Relaxed structures: P-3m1 CaMg2Bi2(0001) on Fm-3m Rb2PtCl6(111)

7 cells of CaMg2Bi2(0001) on 3 of Rb2PtCl6(111), with [1-540] along [1-21]; the film is strained by −3.8% and −3.8% in the plane and +2.5% along its normal. The learned potential PET-MAD placed the film on the substrate, for up to three pairs of terminations. DFT then relaxed up to 6 Å on each side of the interface, with the rest of the substrate held and the rest of the film rigid, and the same atoms of each slab alone.

The interface (42 Bi, 21 Ca, 72 Cl, 42 Mg, 12 Pt and 24 Rb atoms), relaxed in r2SCAN+rVV10:
213
Lattice="0 12.0461 0 -10.4322 -6.0231 0 0 0 57.6" pbc="T T F"
Cl -8.774 -5.065 6.816
Cl -6.953 -1.909 6.814
Cl -8.608 0.957 6.817
Cl -5.296 0.958 6.816
Cl -1.654 0.957 6.817
Cl -10.431 4.114 6.814
Cl -3.476 4.114 6.814
Cl -5.131 6.98 6.817
Cl -1.819 6.981 6.816
Rb -10.427 -2.01 6.919
Rb -6.95 4.013 6.919
Rb -3.472 10.036 6.919
Pt -10.428 -6.021 8.157
Pt -6.951 0.002 8.157
Pt -3.474 6.025 8.157
Cl -10.431 -4.126 9.528
Cl -8.593 -0.95 9.525
Cl -5.311 -0.946 9.527
Cl -6.954 1.897 9.528
Cl -8.788 5.077 9.527
Cl -5.116 5.074 9.525
Cl -1.833 5.077 9.527
Cl -3.476 7.92 9.528
Cl -1.639 11.096 9.525
Rb -6.951 -4.013 9.625
Rb -10.429 2.01 9.625
Rb -3.474 2.01 9.625
Cl -8.604 -3.063 12.54
Cl -5.305 -3.063 12.54
Rb -6.955 0 12.468
Rb 0 0 12.468
Cl -3.477 0.103 12.54
Cl -8.783 2.96 12.54
Cl -5.127 2.96 12.54
Cl -1.828 2.96 12.54
Rb -3.477 6.023 12.468
Cl -6.955 6.126 12.54
Cl 0 6.126 12.54
Cl -1.65 8.983 12.54
Pt -6.955 -4.015 13.887
Pt -3.477 2.008 13.887
Pt 0 8.031 13.887
Cl -8.604 -4.968 15.234
Cl -6.955 -2.111 15.234
Cl -8.783 1.055 15.234
Cl -5.127 1.055 15.234
Cl -1.828 1.055 15.234
Cl -3.477 3.912 15.234
Cl -5.305 7.078 15.234
Cl -1.65 7.078 15.234
Cl 0 9.936 15.234
Rb -3.477 -2.008 15.307
Rb -6.955 4.015 15.307
Rb 0 4.015 15.307
Rb -6.955 -4.015 18.146
Rb -3.477 2.008 18.146
Rb 0 8.031 18.146
Cl -8.783 -1.055 18.219
Cl -5.127 -1.055 18.219
Cl -1.828 -1.055 18.219
Cl -6.955 2.111 18.219
Cl 0 2.111 18.219
Cl -8.604 4.968 18.219
Cl -5.305 4.968 18.219
Cl -1.65 4.968 18.219
Cl -3.477 8.134 18.219
Pt -3.477 -2.008 19.566
Pt -6.955 4.015 19.566
Pt 0 4.015 19.566
Cl -8.783 -2.96 20.913
Cl -5.127 -2.96 20.913
Cl -3.477 -0.103 20.913
Cl -8.604 3.063 20.913
Cl -5.305 3.063 20.913
Cl -1.65 3.063 20.913
Cl -6.955 5.92 20.913
Cl 0 5.92 20.913
Cl -1.828 9.086 20.913
Rb -6.955 0 20.985
Rb 0 0 20.985
Rb -3.477 6.023 20.985
Cl -8.503 -4.884 23.627
Rb -10.379 -2.2 23.713
Rb -3.461 -1.924 23.709
Rb -7.027 4.118 23.69
Cl -5.147 1.1 23.801
Cl -5.122 6.962 23.836
Cl -6.949 -1.79 23.927
Cl -1.805 6.876 23.888
Cl -8.549 0.966 23.973
Cl -3.527 4.124 24.028
Cl -10.32 4.24 24.231
Cl -1.672 0.868 24.275
Pt -6.933 0.022 25.331
Pt -3.515 6.091 25.275
Pt -0.066 0.021 25.67
Rb -7.106 -3.976 26.187
Rb -10.416 1.873 26.353
Rb -3.732 2.073 26.393
Cl -3.494 8.087 26.473
Cl -5.278 -1.06 26.691
Cl -9.078 -1.272 26.781
Cl -7 1.962 26.754
Cl -5.164 5.289 26.832
Cl -2.021 5.18 26.917
Cl -8.782 5.197 27.077
Cl -0.506 1.702 27.248
Cl -1.985 10.533 27.816
Mg -3.623 5.54 28.845
Mg -4.989 -2.016 28.998
Mg -9.594 -1.511 29.049
Mg -1.749 0.626 29.074
Mg -6.78 1.922 29.185
Mg -8.359 6.13 29.31
Mg -0.969 9.248 29.628
Bi -7.506 -3.183 30.184
Bi -4.484 0.527 30.328
Bi -9.353 1.184 30.273
Bi -1.737 3.687 30.287
Bi -6.117 4.561 30.309
Bi -3.395 7.993 30.46
Bi -0.11 11.559 31.044
Ca -7.158 -0.525 32.146
Ca -10.046 -3.779 32.329
Ca -1.268 6.348 32.315
Ca -2.81 -1.405 32.411
Ca -4.166 2.973 32.373
Ca -8.538 3.635 32.372
Ca -5.756 7.159 32.357
Bi -5.217 -2.248 34.283
Bi -9.631 -1.345 34.279
Bi -2.182 1.207 34.284
Bi -6.645 2.02 34.29
Bi -3.692 5.505 34.302
Bi -8.171 6.348 34.303
Bi -0.708 8.932 34.286
Mg -7.661 -3.107 35.345
Mg -4.681 0.334 35.345
Mg -9.152 1.195 35.345
Mg -1.7 3.776 35.345
Mg -6.171 4.636 35.345
Mg -3.19 8.078 35.345
Mg -0.21 11.52 35.345
Mg -5.176 -2.246 37.267
Mg -9.647 -1.386 37.267
Mg -2.195 1.195 37.267
Mg -6.666 2.056 37.267
Mg -3.685 5.498 37.267
Mg -8.156 6.358 37.267
Mg -0.705 8.939 37.267
Bi -7.66 -3.107 38.333
Bi -4.679 0.334 38.333
Bi -9.15 1.195 38.333
Bi -1.698 3.776 38.333
Bi -6.169 4.637 38.333
Bi -3.189 8.078 38.333
Bi -0.208 11.52 38.333
Ca -10.145 -3.967 40.226
Ca -2.693 -1.386 40.226
Ca -7.164 -0.526 40.226
Ca -4.183 2.916 40.226
Ca -8.654 3.777 40.226
Ca -1.202 6.358 40.226
Ca -5.673 7.218 40.226
Bi -5.177 -2.247 42.122
Bi -9.648 -1.387 42.122
Bi -2.196 1.194 42.122
Bi -6.667 2.055 42.122
Bi -3.686 5.497 42.122
Bi -8.157 6.357 42.122
Bi -0.706 8.938 42.122
Mg -7.661 -3.107 43.188
Mg -4.681 0.334 43.188
Mg -9.152 1.195 43.188
Mg -1.7 3.776 43.188
Mg -6.171 4.636 43.188
Mg -3.19 8.078 43.188
Mg -0.21 11.52 43.188
Mg -5.176 -2.246 45.11
Mg -9.647 -1.386 45.11
Mg -2.195 1.195 45.11
Mg -6.666 2.056 45.11
Mg -3.685 5.498 45.11
Mg -8.156 6.358 45.11
Mg -0.705 8.939 45.11
Bi -7.66 -3.107 46.175
Bi -4.679 0.334 46.175
Bi -9.15 1.195 46.175
Bi -1.698 3.776 46.175
Bi -6.169 4.637 46.175
Bi -3.189 8.078 46.175
Bi -0.208 11.52 46.175
Ca -10.14 -3.967 48.082
Ca -2.688 -1.386 48.082
Ca -7.159 -0.526 48.082
Ca -4.179 2.916 48.082
Ca -8.65 3.777 48.082
Ca -1.198 6.358 48.082
Ca -5.669 7.218 48.082
Bi -5.175 -2.247 50.081
Bi -9.646 -1.387 50.081
Bi -2.194 1.194 50.081
Bi -6.665 2.055 50.081
Bi -3.685 5.497 50.081
Bi -8.156 6.357 50.081
Bi -0.704 8.938 50.081
Mg -7.661 -3.106 50.88
Mg -4.68 0.335 50.88
Mg -9.151 1.196 50.88
Mg -1.699 3.777 50.88
Mg -6.17 4.638 50.88
Mg -3.19 8.079 50.88
Mg -0.209 11.521 50.88

The strained slab of P-3m1 CaMg2Bi2(0001) alone (42 Bi, 21 Ca and 42 Mg atoms), relaxed in r2SCAN+rVV10:
105
Lattice="0 12.0461 0 -10.4322 -6.0231 0 0 0 34.56" pbc="T T F"
Mg -5.16 -2.234 6.627
Mg -9.631 -1.374 6.627
Mg -2.179 1.208 6.627
Mg -6.65 2.068 6.627
Mg -3.669 5.51 6.627
Mg -8.14 6.37 6.627
Mg -0.689 8.951 6.627
Bi -7.642 -3.096 7.426
Bi -4.661 0.346 7.426
Bi -9.132 1.206 7.426
Bi -1.68 3.788 7.426
Bi -6.151 4.648 7.426
Bi -3.171 8.09 7.426
Bi -0.19 11.531 7.426
Ca -10.124 -3.959 9.425
Ca -2.672 -1.378 9.425
Ca -7.143 -0.518 9.425
Ca -4.162 2.924 9.425
Ca -8.633 3.785 9.425
Ca -1.182 6.366 9.425
Ca -5.653 7.226 9.425
Bi -5.155 -2.236 11.332
Bi -9.626 -1.376 11.332
Bi -2.175 1.206 11.332
Bi -6.646 2.066 11.332
Bi -3.665 5.508 11.332
Bi -8.136 6.368 11.332
Bi -0.684 8.95 11.332
Mg -7.638 -3.097 12.398
Mg -4.657 0.345 12.398
Mg -9.129 1.205 12.398
Mg -1.677 3.787 12.398
Mg -6.148 4.647 12.398
Mg -3.167 8.089 12.398
Mg -0.187 11.531 12.398
Mg -5.153 -2.236 14.321
Mg -9.624 -1.375 14.321
Mg -2.172 1.206 14.321
Mg -6.643 2.067 14.321
Mg -3.662 5.508 14.321
Mg -8.133 6.369 14.321
Mg -0.682 8.95 14.321
Bi -7.637 -3.097 15.386
Bi -4.656 0.345 15.386
Bi -9.127 1.205 15.386
Bi -1.675 3.787 15.386
Bi -6.146 4.647 15.386
Bi -3.166 8.089 15.386
Bi -0.185 11.531 15.386
Ca -10.121 -3.957 17.28
Ca -2.67 -1.375 17.28
Ca -7.141 -0.515 17.28
Ca -4.16 2.927 17.28
Ca -8.631 3.787 17.28
Ca -1.179 6.369 17.28
Ca -5.651 7.229 17.28
Bi -5.154 -2.237 19.175
Bi -9.625 -1.376 19.175
Bi -2.173 1.205 19.175
Bi -6.644 2.065 19.175
Bi -3.663 5.507 19.175
Bi -8.134 6.368 19.175
Bi -0.683 8.949 19.175
Mg -7.638 -3.097 20.241
Mg -4.657 0.345 20.241
Mg -9.129 1.205 20.241
Mg -1.677 3.787 20.241
Mg -6.148 4.647 20.241
Mg -3.167 8.089 20.241
Mg -0.187 11.531 20.241
Mg -5.153 -2.236 22.163
Mg -9.624 -1.375 22.163
Mg -2.172 1.206 22.163
Mg -6.643 2.067 22.163
Mg -3.662 5.508 22.163
Mg -8.133 6.369 22.163
Mg -0.682 8.95 22.163
Bi -7.637 -3.097 23.229
Bi -4.656 0.345 23.229
Bi -9.127 1.205 23.229
Bi -1.675 3.787 23.229
Bi -6.146 4.647 23.229
Bi -3.166 8.089 23.229
Bi -0.185 11.531 23.229
Ca -10.117 -3.957 25.136
Ca -2.666 -1.375 25.136
Ca -7.136 -0.515 25.136
Ca -4.156 2.927 25.136
Ca -8.627 3.787 25.136
Ca -1.175 6.369 25.136
Ca -5.646 7.229 25.136
Bi -5.152 -2.237 27.134
Bi -9.623 -1.376 27.134
Bi -2.171 1.205 27.134
Bi -6.642 2.066 27.134
Bi -3.662 5.507 27.134
Bi -8.133 6.368 27.134
Bi -0.681 8.949 27.134
Mg -7.638 -3.096 27.933
Mg -4.657 0.346 27.933
Mg -9.128 1.206 27.933
Mg -1.676 3.788 27.933
Mg -6.147 4.648 27.933
Mg -3.167 8.09 27.933
Mg -0.186 11.532 27.933
